Relaxed structures from a DFT study of an O vacancy holding one H in amorphous In-Ga-Zn oxide (In:Ga:Zn = 4:1:1)

They can include metastable forms and reference structures, such as a clean host or a free molecule. Learned potentials proposed many of the starting structures, and made any amorphous part.

A periodic cell (Ga12HIn48O101Zn12, charge +1), relaxed in r2SCAN:
174
Lattice="13.1759 0 0 0 13.1759 0 0 0 13.1759" pbc="T T T"
In 7.96 10.338 0.045
O 1.522 6.637 0.126
In 10.7 12.52 0.135
O 4.025 11.359 0.317
O 2.625 1.502 0.387
O 6.26 8.86 0.529
O 0.902 9.308 0.453
In 7.543 7.172 0.598
O 9.108 5.791 0.675
O 5.106 0.757 0.763
O 11.796 1.169 0.755
O 11.877 10.953 0.807
O 12.003 4.775 0.935
O 1.272 12.447 0.867
O 8.95 8.811 1.029
O 12.121 7.351 1.129
In 10.959 9.07 1.124
O 6.567 11.483 1.136
O 8.001 1.262 1.152
O 0.894 3.081 1.298
Ga 0.456 10.907 1.387
O 9.225 11.85 1.394
O 4.332 3.408 1.518
O 3.771 6.406 1.632
O 3.26 9.26 1.646
In 3.271 12.909 1.56
In 2.068 7.676 1.932
In 5.139 10.069 1.926
In 6.04 2.188 1.951
Ga 2.595 2.717 1.972
In 12.138 2.919 2.082
Zn 7.439 12.753 2.224
Ga 12.289 6.003 2.432
Zn 9.038 2.082 2.556
In 8.834 5.136 2.627
O 7.12 6.427 2.644
O 7.489 3.41 2.836
O 10.263 3.51 2.886
In 4.428 5.077 2.986
O 3.056 1.253 3.127
O 0.747 6.68 3.128
O 10.97 9.626 3.224
O 0.881 10.67 3.158
O 4.084 11.658 3.189
In 9.82 11.382 3.325
O 2.535 3.983 3.444
O 10.661 6.267 3.425
H 12.598 4.624 3.525
O 6.347 0.75 3.582
O 9.496 0.604 3.713
O 5.718 8.972 3.749
O 12.442 1.867 3.835
Ga 6.992 7.589 4.035
O 7.874 11.535 3.968
Zn 2.601 10.742 4.151
O 8.364 8.748 4.448
O 11.47 12.078 4.394
Ga 11.173 0.702 4.509
In 10.291 8.045 4.485
O 5.167 4.035 4.596
Zn 10.681 4.476 4.623
In 1.691 5.617 4.614
In 12.628 10.345 4.595
In 4.65 13.016 4.728
O 3.736 6.315 4.754
In 2.693 2.401 4.903
In 7.114 3.476 4.918
O 8.759 4.876 4.863
O 2.473 8.956 4.874
Zn 4.251 8.238 4.992
In 7.879 0.188 5.16
O 12.232 8.365 5.279
In 6.891 10.221 5.295
O 6.661 6.886 5.749
O 1.195 1.147 5.788
In 12.929 2.641 5.785
O 4.279 1.561 5.901
O 1.453 3.894 5.887
O 3.134 11.803 5.881
O 6.207 12.231 6.005
O 11.109 1.669 6.095
O 7.852 2.001 6.108
O 11.78 4.492 6.219
O 5.18 9.444 6.344
In 4.851 5.256 6.391
O 1.115 6.534 6.426
O 9.997 7.178 6.507
O 0.37 10.713 6.465
O 9.236 12.665 6.588
In 8.315 5.761 6.747
In 1.497 8.69 6.651
In 12.208 6.914 6.751
O 6.702 4.368 6.927
In 1.57 12.738 7.009
O 7.852 9.661 7.242
O 10.378 10.022 7.204
Zn 3.947 10.617 7.323
Zn 1.74 4.88 7.592
In 6.233 8.111 7.624
Ga 4.068 2.01 7.702
O 3.757 3.868 7.747
O 4.575 6.85 7.657
Ga 9.351 8.524 7.676
In 10.44 0.81 7.832
Zn 12.165 10.135 7.804
Ga 9.038 11.279 7.764
Zn 6.068 12.734 7.883
In 7.509 2.765 8.04
O 9.295 4.317 7.993
Ga 11.134 4.37 7.981
O 13.151 8.415 8.169
O 2.752 9.21 8.294
O 2.803 0.894 8.398
O 5.79 1.466 8.366
O 7.99 7.098 8.43
O 12.485 0.838 8.481
O 11.901 5.94 8.531
O 4.631 11.715 8.789
O 1.23 11.853 8.847
O 7.588 11.859 8.947
O 10.304 12.127 9.028
O 8.972 1.576 9.133
O 1.296 3.7 9.122
O 2.075 6.181 9.172
O 11.357 3.211 9.377
In 3.693 7.55 9.434
O 9.891 8.462 9.482
O 5.561 8.781 9.543
In 1.256 9.883 9.705
Zn 6.076 10.717 9.679
In 0.075 2.294 9.85
In 0.152 6.727 9.782
O 12.333 10.499 9.889
O 7.342 3.653 10.011
In 3.098 4.317 9.983
In 12.498 12.554 9.956
In 2.908 12.701 10.029
In 9.426 3.67 10.197
Ga 8.771 7.134 10.185
Zn 5.804 1.458 10.308
In 8.895 12.891 10.41
O 4.46 5.832 10.54
O 4.67 3.062 10.693
O 9.654 5.681 10.886
In 10.664 9.764 10.861
O 0.874 0.506 10.959
O 0.851 8.28 10.971
O 2.463 10.903 11.046
O 4.416 0.394 11.236
In 6.108 4.645 11.303
O 10.965 0.238 11.412
O 7.273 0.589 11.495
O 7.895 7.921 11.578
In 5.859 8.466 11.644
O 6.442 10.675 11.585
O 12.675 6.008 11.686
O 3.755 8.185 11.741
O 9.442 11.165 11.833
O 12.944 2.83 11.907
O 9.42 2.771 12.107
Zn 11.175 2.094 12.237
O 2.685 4.312 12.167
O 11.325 8.375 12.227
In 5.6 12.378 12.546
Ga 7.84 1.994 12.632
In 4.233 2.339 12.605
Ga 0.099 7.798 12.64
In 10.795 6.08 12.687
In 3.679 6.21 12.702
O 5.934 6.22 12.664
O 6.379 3.09 12.844
In 2.814 9.828 12.753
In 0.677 4.592 12.877
In 0.669 1.078 13.017

A periodic cell (Ga12HIn48O101Zn12, charge +1), relaxed in HSE06:
174
Lattice="13.1759 0 0 0 13.1759 0 0 0 13.1759" pbc="T T T"
In 7.952 10.337 0.028
O 1.526 6.668 0.124
In 10.706 12.516 0.148
O 4.01 11.349 0.327
O 2.625 1.505 0.376
O 0.917 9.353 0.415
O 6.263 8.849 0.516
In 7.552 7.17 0.574
O 9.14 5.817 0.662
O 5.104 0.739 0.771
O 11.801 1.176 0.764
O 11.876 10.955 0.814
O 1.262 12.468 0.882
O 12.033 4.807 0.952
O 8.958 8.822 0.977
O 12.144 7.395 1.133
In 10.954 9.082 1.119
O 6.566 11.464 1.129
O 7.987 1.266 1.154
O 0.897 3.086 1.299
Ga 0.46 10.916 1.38
O 9.233 11.858 1.399
O 4.338 3.368 1.549
O 3.763 6.348 1.635
O 3.281 9.213 1.618
In 3.259 12.901 1.56
In 2.097 7.639 1.929
In 5.138 10.05 1.918
In 6.054 2.175 1.96
Ga 2.591 2.697 1.971
In 12.153 2.934 2.09
Zn 7.435 12.739 2.22
Ga 12.298 6.04 2.423
Zn 9.041 2.086 2.559
In 8.857 5.141 2.605
O 7.201 6.467 2.628
O 7.499 3.415 2.832
O 10.27 3.525 2.85
In 4.386 5.035 3.007
O 2.996 1.225 3.116
O 0.775 6.65 3.123
O 10.955 9.627 3.218
O 0.876 10.664 3.153
O 4.078 11.657 3.184
In 9.811 11.375 3.321
O 10.676 6.294 3.413
O 2.528 3.943 3.47
O 6.339 0.735 3.573
H 12.586 4.63 3.569
O 9.487 0.615 3.725
O 5.731 8.97 3.743
O 12.414 1.888 3.849
Ga 7.018 7.602 4.027
O 7.883 11.538 3.981
Zn 2.596 10.74 4.156
O 11.457 12.071 4.374
Ga 11.168 0.693 4.509
In 10.294 8.052 4.484
O 8.38 8.766 4.455
O 5.224 4.078 4.596
Zn 10.719 4.51 4.595
In 1.675 5.587 4.631
In 12.624 10.353 4.583
In 4.659 13.003 4.724
O 3.713 6.286 4.764
In 2.614 2.337 4.895
In 7.155 3.51 4.91
O 8.788 4.893 4.856
O 2.5 8.963 4.906
Zn 4.266 8.215 4.996
In 7.877 0.195 5.159
O 12.22 8.384 5.276
In 6.904 10.221 5.299
O 6.69 6.901 5.739
O 1.14 1.121 5.812
In 12.892 2.634 5.805
O 4.23 1.549 5.869
O 1.423 3.866 5.89
O 3.144 11.8 5.88
O 6.207 12.234 5.995
O 11.116 1.614 6.112
O 7.817 2.008 6.097
O 11.762 4.46 6.243
O 5.208 9.434 6.342
In 4.861 5.237 6.391
O 1.098 6.533 6.419
O 0.375 10.713 6.443
O 10.01 7.195 6.511
O 9.206 12.668 6.601
In 8.33 5.772 6.738
In 1.5 8.687 6.651
In 12.214 6.95 6.76
O 6.724 4.384 6.922
In 1.6 12.722 7.005
O 7.858 9.667 7.242
O 10.376 10.034 7.235
Zn 3.961 10.595 7.314
Zn 1.743 4.843 7.6
O 4.599 6.841 7.639
In 6.248 8.103 7.617
Ga 4.069 2.007 7.674
O 3.759 3.86 7.73
Ga 9.354 8.534 7.683
In 10.417 0.798 7.843
Zn 12.175 10.156 7.795
Ga 9.028 11.283 7.775
Zn 6.073 12.734 7.881
In 7.51 2.779 8.033
O 9.29 4.343 8.004
Ga 11.125 4.402 8.001
O 13.158 8.434 8.159
O 2.747 9.192 8.296
O 2.835 0.861 8.376
O 5.789 1.478 8.355
O 8.004 7.11 8.417
O 11.929 5.962 8.523
O 12.427 0.875 8.551
O 4.638 11.701 8.778
O 1.227 11.863 8.841
O 7.583 11.858 8.957
O 10.285 12.139 9.038
O 8.963 1.591 9.123
O 1.323 3.656 9.139
O 2.072 6.168 9.173
O 11.348 3.278 9.421
In 3.705 7.522 9.407
O 9.874 8.481 9.498
O 5.561 8.761 9.535
In 1.261 9.895 9.702
Zn 6.076 10.704 9.677
In 0.165 6.735 9.787
In 0.039 2.324 9.884
O 12.335 10.527 9.896
O 7.33 3.669 10.006
In 3.084 4.313 10.013
In 12.498 12.572 9.977
In 2.927 12.687 10.009
In 9.407 3.686 10.205
Ga 8.77 7.137 10.18
Zn 5.795 1.458 10.3
In 8.89 12.89 10.415
O 4.457 5.819 10.528
O 4.644 3.053 10.723
O 9.662 5.695 10.883
In 10.677 9.77 10.86
O 0.848 0.521 10.973
O 0.836 8.297 10.954
O 2.481 10.901 11.031
O 4.424 0.37 11.232
In 6.088 4.629 11.306
O 10.946 0.224 11.439
O 7.277 0.585 11.491
O 7.86 7.887 11.562
In 5.851 8.461 11.638
O 6.424 10.668 11.589
O 12.686 6.021 11.69
O 3.763 8.174 11.739
O 9.438 11.15 11.828
O 12.933 2.844 11.931
O 9.404 2.765 12.097
O 2.664 4.36 12.17
O 11.334 8.386 12.224
Zn 11.16 2.087 12.253
Ga 7.833 1.983 12.63
In 4.256 2.298 12.622
Ga 0.11 7.828 12.641
In 5.582 12.359 12.554
In 10.811 6.105 12.67
In 3.688 6.214 12.703
O 5.927 6.194 12.665
In 2.823 9.819 12.738
O 6.367 3.07 12.835
In 0.676 4.611 12.887
In 0.666 1.089 13.02

A periodic cell (Ga12HIn48O101Zn12, charge +1), relaxed in r2SCAN:
174
Lattice="13.1759 0 0 0 13.1759 0 0 0 13.1759" pbc="T T T"
In 7.963 10.294 0.023
O 1.53 6.774 0.133
O 0.901 9.64 0.056
In 10.681 12.504 0.085
O 4.017 11.352 0.243
O 2.614 1.518 0.33
O 6.266 8.802 0.518
In 7.579 7.109 0.63
O 9.189 5.738 0.663
O 5.133 0.727 0.765
O 11.739 1.21 0.823
O 1.219 12.543 0.871
O 8.943 8.794 1.043
O 11.81 11.005 0.958
O 12.076 5.027 1.144
O 6.559 11.445 1.093
O 8.027 1.248 1.182
O 0.95 3.185 1.275
In 10.919 9.09 1.273
Ga 0.456 10.947 1.267
O 12.605 7.895 1.382
O 9.229 11.873 1.395
O 4.354 3.354 1.546
O 3.233 9.191 1.511
In 3.247 12.868 1.493
O 3.735 6.324 1.634
In 6.124 2.228 1.94
Ga 2.621 2.681 1.941
In 5.112 10.02 1.862
In 2.082 7.634 2.03
In 12.235 2.994 2.098
Zn 7.454 12.701 2.179
Ga 12.28 6.399 2.412
Zn 9.188 2.059 2.542
In 9.137 5.187 2.727
O 7.343 6.409 2.686
O 7.692 3.415 2.794
O 2.904 1.132 3.046
In 4.342 4.985 3.009
O 1.01 10.548 2.99
O 10.468 3.483 3.094
O 10.602 6.747 3.118
O 4.124 11.643 3.127
O 0.802 6.476 3.162
O 10.958 9.766 3.348
In 10.015 11.665 3.319
O 2.491 3.843 3.492
O 6.367 0.812 3.568
O 9.83 0.674 3.733
O 12.933 1.947 3.737
O 5.696 8.916 3.67
O 7.995 11.621 3.923
Ga 7.017 7.601 4.009
Zn 2.693 10.655 4.084
In 12.775 10.32 4.437
O 11.773 12.164 4.375
Ga 11.693 0.801 4.471
O 5.31 4.08 4.55
O 8.308 8.821 4.484
In 10.261 8.213 4.59
In 4.609 13.104 4.647
In 1.95 2.067 4.693
In 1.673 5.413 4.681
H 12.229 5.602 4.687
In 7.23 3.537 4.842
O 3.691 6.229 4.753
O 2.475 8.859 4.791
Zn 4.268 8.175 4.93
O 8.995 4.77 4.964
In 7.943 0.249 5.064
Zn 10.541 3.561 5.206
In 6.924 10.297 5.237
O 12.219 8.482 5.504
O 3.824 1.567 5.702
O 6.686 6.851 5.714
O 3.203 11.728 5.793
O 0.728 0.872 5.946
O 6.22 12.316 5.91
O 11.164 1.785 5.971
O 8.046 2.062 6.045
O 1.33 3.719 5.966
O 5.227 9.43 6.243
In 4.864 5.227 6.35
In 12.177 6.436 6.309
O 0.526 10.633 6.315
O 1.16 6.477 6.456
O 9.947 7.191 6.473
O 9.209 12.626 6.521
In 1.551 8.592 6.644
O 11.753 4.188 6.717
In 8.335 5.77 6.74
O 6.724 4.364 6.883
In 1.611 12.499 6.927
In 13.078 2.498 6.989
O 10.34 10.021 7.191
O 7.843 9.696 7.258
Zn 12.163 9.771 7.273
Zn 3.999 10.543 7.27
Ga 3.947 2.003 7.496
Zn 1.821 4.883 7.553
O 4.556 6.848 7.599
In 6.228 8.113 7.565
In 10.298 0.851 7.654
O 3.723 3.869 7.741
Ga 9.343 8.517 7.696
Ga 9.039 11.279 7.757
Zn 6.091 12.746 7.806
In 7.467 2.764 7.976
O 9.213 4.373 8.125
O 5.713 1.493 8.198
O 2.804 9.217 8.246
O 2.796 0.796 8.263
O 0.125 8.618 8.296
Ga 11.032 4.62 8.363
O 11.825 6.258 8.405
O 7.983 7.137 8.412
O 12.256 1.216 8.536
O 4.701 11.688 8.694
O 1.051 11.941 8.836
O 1.135 3.493 8.87
O 7.62 11.904 8.929
O 10.361 12.232 8.951
O 8.948 1.62 9.068
O 2.022 6.105 9.18
In 3.677 7.553 9.398
O 9.868 8.521 9.521
O 5.601 8.756 9.507
Zn 6.125 10.691 9.634
In 0.11 6.839 9.714
In 1.121 9.964 9.692
O 11.284 3.571 9.823
In 3.02 12.659 9.875
In 12.402 12.658 9.875
O 7.152 3.457 10.026
In 3.011 4.305 9.957
In 13.073 2.492 10.142
Zn 5.8 1.554 10.188
Ga 8.709 7.201 10.172
In 9.227 3.622 10.269
In 8.922 12.909 10.395
O 4.438 5.815 10.481
O 12.415 10.711 10.511
O 4.545 3.052 10.701
O 9.511 5.688 10.814
O 2.615 10.882 10.833
O 0.879 8.277 10.948
O 0.651 0.666 10.982
In 10.72 9.724 10.958
O 4.479 0.381 11.144
In 6.01 4.617 11.302
O 10.811 0.362 11.431
O 7.275 0.58 11.469
O 7.915 7.952 11.621
In 5.875 8.44 11.624
O 6.442 10.644 11.55
O 12.635 6.022 11.664
O 3.778 8.166 11.662
O 9.437 11.153 11.828
O 2.564 4.434 12.079
O 9.31 2.852 12.203
O 12.815 2.973 12.15
Zn 11.048 2.153 12.373
O 11.292 8.27 12.36
In 10.728 6.074 12.523
In 5.628 12.363 12.499
In 4.278 2.212 12.579
O 5.93 6.205 12.646
In 2.852 9.838 12.601
Ga 7.794 1.94 12.654
In 3.646 6.247 12.682
Ga 0.137 7.977 12.658
O 6.335 3.052 12.843
In 0.661 4.756 12.957
In 0.609 1.144 13.057

A periodic cell (Ga12HIn48O101Zn12, charge +1), relaxed in HSE06:
174
Lattice="13.1759 0 0 0 13.1759 0 0 0 13.1759" pbc="T T T"
In 7.957 10.309 0.02
O 1.536 6.787 0.149
O 0.907 9.642 0.074
In 10.67 12.512 0.086
O 2.597 1.523 0.316
O 3.996 11.35 0.255
O 6.274 8.806 0.515
In 7.588 7.119 0.613
O 9.219 5.778 0.655
O 5.107 0.716 0.77
O 11.738 1.22 0.801
O 11.809 11.013 0.928
O 1.209 12.557 0.865
O 8.955 8.811 1
O 6.545 11.436 1.092
O 7.991 1.252 1.167
O 12.1 5.012 1.158
In 10.922 9.11 1.236
O 0.931 3.173 1.282
Ga 0.451 10.961 1.266
O 12.563 7.878 1.355
O 9.218 11.872 1.382
O 3.24 9.174 1.519
In 3.226 12.873 1.5
O 4.335 3.33 1.59
O 3.749 6.311 1.665
In 6.102 2.212 1.945
Ga 2.589 2.671 1.943
In 5.108 10.009 1.863
In 2.11 7.608 2.031
In 12.215 2.988 2.088
Zn 7.428 12.701 2.18
Ga 12.295 6.395 2.402
Zn 9.133 2.08 2.521
In 9.131 5.197 2.706
O 7.39 6.445 2.67
O 7.64 3.42 2.798
O 2.856 1.14 3.041
O 10.42 3.489 3.046
In 4.305 4.961 3.039
O 0.98 10.577 3.001
O 4.102 11.648 3.127
O 0.812 6.491 3.17
O 10.635 6.688 3.164
O 10.952 9.742 3.323
In 9.952 11.599 3.303
O 2.462 3.843 3.52
O 6.355 0.775 3.556
O 9.73 0.65 3.69
O 5.711 8.916 3.669
O 12.783 1.981 3.779
O 7.971 11.603 3.937
Ga 7.042 7.614 4.003
Zn 2.669 10.655 4.092
O 11.685 12.154 4.341
Ga 11.543 0.787 4.383
In 12.743 10.346 4.433
O 8.34 8.825 4.482
O 5.303 4.095 4.568
In 10.278 8.184 4.575
In 1.647 5.421 4.711
H 12.303 5.623 4.739
In 4.638 13.047 4.666
In 2.09 2.092 4.752
In 7.216 3.552 4.846
O 3.673 6.21 4.775
O 2.501 8.868 4.829
O 8.969 4.777 4.949
Zn 4.286 8.159 4.937
In 7.927 0.244 5.066
Zn 10.516 3.576 5.151
In 6.95 10.277 5.26
O 12.205 8.506 5.501
O 3.914 1.54 5.713
O 6.72 6.87 5.705
O 3.218 11.719 5.808
O 0.826 0.867 5.892
O 11.067 1.744 5.927
O 6.233 12.294 5.923
O 7.972 2.057 6.04
O 1.31 3.697 5.999
O 5.264 9.415 6.249
In 12.203 6.471 6.334
O 0.522 10.653 6.288
In 4.856 5.212 6.369
O 1.179 6.47 6.485
O 9.967 7.2 6.483
O 9.186 12.642 6.535
O 11.717 4.156 6.676
In 8.347 5.782 6.729
In 1.57 8.588 6.656
In 12.964 2.428 6.77
O 6.737 4.387 6.883
In 1.629 12.498 6.923
O 7.864 9.701 7.257
Zn 12.186 9.79 7.268
O 10.358 10.039 7.261
Zn 4.023 10.523 7.264
Ga 3.982 1.995 7.515
Zn 1.826 4.824 7.607
O 4.597 6.84 7.603
In 6.251 8.1 7.567
In 10.27 0.872 7.665
O 3.742 3.852 7.7
Ga 9.357 8.524 7.704
Ga 9.055 11.292 7.763
Zn 6.125 12.749 7.819
In 7.458 2.792 7.98
O 9.217 4.397 8.123
O 5.737 1.493 8.229
O 2.818 9.212 8.248
O 2.85 0.758 8.256
Ga 11.04 4.596 8.335
O 0.144 8.616 8.281
O 12.285 1.25 8.449
O 11.893 6.202 8.403
O 8 7.142 8.402
O 4.745 11.661 8.692
O 1.07 11.939 8.821
O 7.654 11.895 8.948
O 10.376 12.296 8.949
O 8.93 1.647 9.057
O 1.276 3.565 9.081
O 2.057 6.15 9.195
In 3.707 7.543 9.386
O 9.864 8.518 9.534
O 5.617 8.742 9.51
Zn 6.168 10.671 9.64
In 0.146 6.838 9.718
In 1.121 9.967 9.686
O 11.276 3.538 9.788
In 3.093 12.607 9.84
In 12.407 12.665 9.823
O 7.16 3.507 10.032
In 13.081 2.498 10.096
In 3.006 4.338 10.054
Zn 5.805 1.562 10.215
Ga 8.712 7.194 10.164
In 9.228 3.648 10.266
O 12.392 10.714 10.425
In 8.926 12.923 10.404
O 4.453 5.821 10.501
O 4.543 3.055 10.738
O 9.546 5.7 10.806
O 2.607 10.879 10.832
O 0.849 8.301 10.948
In 10.726 9.731 10.947
O 0.551 0.672 10.973
O 4.481 0.363 11.147
In 6.002 4.613 11.327
O 10.762 0.36 11.449
O 7.275 0.591 11.462
O 7.881 7.907 11.604
In 5.872 8.445 11.631
O 6.435 10.647 11.565
O 12.652 6.042 11.683
O 3.789 8.171 11.685
O 9.434 11.14 11.819
O 12.83 2.985 12.121
O 9.303 2.858 12.187
O 2.596 4.475 12.162
Zn 11.056 2.16 12.337
O 11.293 8.289 12.34
In 10.741 6.111 12.507
In 5.603 12.351 12.512
Ga 7.788 1.951 12.645
In 4.273 2.196 12.593
In 2.846 9.838 12.605
O 5.927 6.187 12.676
In 3.671 6.266 12.72
Ga 0.144 7.976 12.663
O 6.316 3.041 12.852
In 0.595 1.151 13.036
In 0.662 4.753 12.963

A periodic cell (Ga12HIn48O101Zn12, charge +1), relaxed in r2SCAN:
174
Lattice="13.1759 0 0 0 13.1759 0 0 0 13.1759" pbc="T T T"
O 1.454 6.849 0.122
O 0.834 9.754 0.067
In 7.941 10.268 0.056
In 10.463 12.723 0.247
O 4.019 11.399 0.332
O 2.596 1.632 0.458
O 6.237 8.817 0.539
O 9.089 5.746 0.639
In 7.51 7.107 0.615
O 5.219 0.79 0.793
O 8.611 0.962 0.845
O 11.829 1.285 0.767
O 11.807 11.193 0.914
O 11.919 5.098 0.99
O 8.969 8.722 0.989
O 1.309 12.604 0.99
O 6.558 11.454 1.111
In 10.908 9.296 1.193
O 0.809 3.494 1.263
Ga 0.429 11.048 1.341
O 12.517 7.964 1.393
O 4.254 3.432 1.505
O 9.22 11.617 1.494
O 3.151 9.225 1.581
In 3.337 12.957 1.601
O 3.702 6.432 1.651
In 5.084 10.019 1.904
Ga 2.403 2.888 1.953
In 12.11 3.049 1.995
In 1.986 7.641 2.041
Zn 7.536 12.675 2.166
Ga 12.226 6.402 2.305
Zn 9.001 1.996 2.433
In 5.66 2.095 2.419
In 8.994 5.137 2.645
O 7.485 3.216 2.747
O 7.157 6.311 2.669
O 10.261 3.45 2.894
In 4.505 5.118 2.938
H 1.6 1.811 2.978
O 0.903 10.601 3.078
O 0.708 6.4 3.151
O 4.119 11.523 3.186
O 3.868 1.093 3.262
O 10.672 6.424 3.29
O 10.973 9.715 3.338
In 9.939 11.517 3.436
O 2.661 4.039 3.479
O 6.595 0.585 3.554
O 9.628 0.61 3.683
O 5.723 8.9 3.712
O 12.417 2.224 3.913
Ga 7.001 7.535 4.012
Zn 2.622 10.639 4.079
O 7.997 11.485 4.071
Ga 11.327 0.812 4.429
O 8.361 8.682 4.446
O 11.681 12.207 4.397
O 5.262 3.945 4.455
In 10.312 8.076 4.51
In 12.691 10.341 4.566
In 2.642 2.216 4.702
In 1.804 5.542 4.674
O 3.839 6.278 4.761
O 2.455 8.835 4.789
In 4.69 12.92 4.753
In 7.198 3.454 4.854
O 8.88 4.764 4.857
Zn 10.482 3.641 4.954
Zn 4.28 8.215 4.99
In 7.953 0.157 5.171
O 12.303 8.323 5.244
In 6.944 10.18 5.284
O 1.119 0.99 5.675
O 6.706 6.828 5.732
O 4.199 1.522 5.905
O 1.559 3.775 5.905
O 3.148 11.709 5.854
O 11.009 1.839 6.011
In 13.029 2.589 6.014
O 6.25 12.225 6.025
O 7.931 1.996 6.088
O 11.823 4.43 6.25
O 5.214 9.427 6.309
In 4.898 5.213 6.362
O 1.164 6.469 6.433
O 0.408 10.669 6.443
O 10.026 7.186 6.503
In 1.509 8.652 6.616
O 9.328 12.657 6.576
In 8.368 5.748 6.708
In 12.239 6.842 6.686
O 6.74 4.344 6.845
In 1.596 12.656 6.969
O 7.883 9.658 7.24
O 10.407 10.029 7.213
Zn 3.986 10.583 7.323
Zn 1.833 4.841 7.597
O 4.58 6.851 7.59
In 6.257 8.088 7.595
Ga 4.02 2.023 7.665
Ga 9.38 8.528 7.681
In 10.411 0.875 7.791
O 3.803 3.892 7.765
Zn 12.197 10.098 7.806
Ga 9.077 11.289 7.774
O 9.326 4.293 7.934
Zn 6.084 12.757 7.889
In 7.459 2.754 8.011
Ga 11.164 4.391 8.018
O 13.169 8.389 8.126
O 2.755 9.207 8.253
O 2.767 0.88 8.36
O 12.464 0.924 8.396
O 5.748 1.479 8.372
O 8.009 7.094 8.386
O 11.889 5.98 8.516
O 4.657 11.719 8.761
O 1.169 11.875 8.834
O 7.622 11.866 8.936
O 10.332 12.197 9.027
O 8.943 1.599 9.1
O 1.338 3.663 9.105
O 2.078 6.184 9.177
O 11.351 3.237 9.418
In 3.714 7.543 9.383
O 9.856 8.507 9.513
O 5.585 8.777 9.503
In 1.269 9.916 9.691
Zn 6.096 10.715 9.664
In 0.151 6.756 9.763
In 0.068 2.322 9.872
O 7.289 3.709 9.925
O 12.311 10.505 9.895
In 12.431 12.584 9.901
In 3.101 4.358 10.029
In 2.942 12.722 9.985
In 9.368 3.669 10.146
Ga 8.713 7.163 10.147
Zn 5.775 1.506 10.329
In 8.897 12.912 10.425
O 4.518 5.866 10.488
O 4.621 3.082 10.786
O 9.591 5.696 10.793
O 0.802 0.51 10.942
O 0.803 8.32 10.928
In 10.668 9.774 10.918
O 2.608 10.901 10.925
O 4.407 0.402 11.264
In 6.106 4.65 11.314
O 10.893 0.275 11.448
O 7.257 0.615 11.466
O 12.576 6.018 11.616
O 7.856 7.882 11.58
In 5.844 8.463 11.624
O 6.416 10.648 11.577
O 3.75 8.215 11.699
O 12.958 2.875 11.926
O 9.404 11.16 11.856
O 9.428 2.861 12.062
O 2.612 4.52 12.136
Zn 11.168 2.142 12.194
O 11.306 8.367 12.333
In 5.624 12.384 12.539
In 10.689 6.118 12.552
Ga 7.89 1.991 12.654
In 4.346 2.345 12.725
O 5.88 6.204 12.704
In 3.65 6.304 12.713
Ga 0.106 8.081 12.671
In 2.836 9.887 12.7
O 6.458 3.099 12.798
In 0.622 4.787 12.803
In 0.67 1.096 12.991
